Relaxed structures from a DFT study of AlMe2Cl adsorbed on bare CoSi2(111), ending in a Si-Co-Si trilayer

They can include metastable forms and reference structures, such as a clean host or a free molecule. Learned potentials proposed many of the starting structures, and made any amorphous part.

A slab (AlC2ClCo27H6Si54), relaxed in vdW-DF2 with the first 27 atoms held:
91
Lattice="11.6053 0 0 -5.8027 10.0505 0 0 0 29.8932" pbc="T T F"
Si 0 0 5.154
Si 3.869 0 5.154
Si 7.737 0 5.154
Si -1.934 3.35 5.154
Si 1.934 3.35 5.154
Si 5.802 3.35 5.154
Si -3.869 6.7 5.154
Si 0 6.7 5.154
Si 3.869 6.7 5.154
Co 0 2.234 5.944
Co 3.869 2.234 5.944
Co 7.737 2.234 5.944
Co -1.934 5.584 5.944
Co 1.934 5.584 5.944
Co 5.802 5.584 5.944
Co -3.869 8.934 5.944
Co 0 8.934 5.944
Co 3.869 8.934 5.944
Si 1.934 1.116 6.733
Si 5.802 1.116 6.733
Si 9.671 1.116 6.733
Si 0 4.466 6.733
Si 3.869 4.466 6.733
Si 7.737 4.466 6.733
Si -1.934 7.817 6.733
Si 1.934 7.817 6.733
Si 5.802 7.817 6.733
Si 0.007 2.236 8.254
Si 3.851 2.24 8.283
Si 7.759 2.253 8.294
Si -1.925 5.564 8.279
Si 1.938 5.559 8.287
Si 5.808 5.577 8.276
Si -3.882 8.935 8.286
Si -0.006 8.923 8.296
Si 3.897 8.933 8.293
Co 1.91 1.127 9.097
Co 5.801 1.131 9.122
Co 9.707 1.13 9.105
Co 0.004 4.436 9.107
Co 3.878 4.462 9.132
Co 7.746 4.479 9.148
Co -1.95 7.802 9.148
Co 1.95 7.808 9.126
Co 5.816 7.8 9.144
Si 3.851 0.01 9.825
Si 7.756 0.011 9.8
Si 0.006 6.677 9.855
Si -1.927 3.348 9.963
Si 1.942 3.343 9.952
Si 5.811 3.361 9.968
Si 3.883 6.687 9.969
Si 7.732 6.692 10.019
Si -5.795 10.039 9.954
Si 1.92 1.131 11.455
Si 5.806 1.117 11.537
Si 9.725 1.132 11.471
Si 0.031 4.411 11.465
Si 3.864 4.446 11.496
Si 7.751 4.476 11.516
Si 1.94 7.782 11.541
Si 5.821 7.779 11.516
Si -1.957 7.765 11.562
Co -1.951 10.037 12.139
Co 1.975 10.046 12.107
Co -0.001 6.647 12.17
Co 1.938 3.325 12.326
Co -1.915 3.353 12.331
Co 5.814 3.355 12.339
Co 3.873 6.679 12.342
Co -5.788 10.039 12.322
Co 7.721 6.679 12.489
Si 7.755 2.2 12.935
Si 3.87 2.207 12.999
Si -1.885 5.574 13.038
Si 1.923 5.567 13.013
Si 0.017 8.926 12.96
Si 3.873 8.931 12.967
Si -3.864 8.962 12.967
Si 0.005 2.215 13.066
Si 5.763 5.577 13.085
C 0.091 8.996 14.876
Al 7.839 6.183 14.954
H 0.987 8.479 15.229
H 0.127 10.037 15.207
H -0.792 8.521 15.308
H 7.624 3.67 15.639
Cl -3.547 8.015 16.132
C 7.688 4.628 16.158
H 8.557 4.602 16.824
H 6.798 4.737 16.786
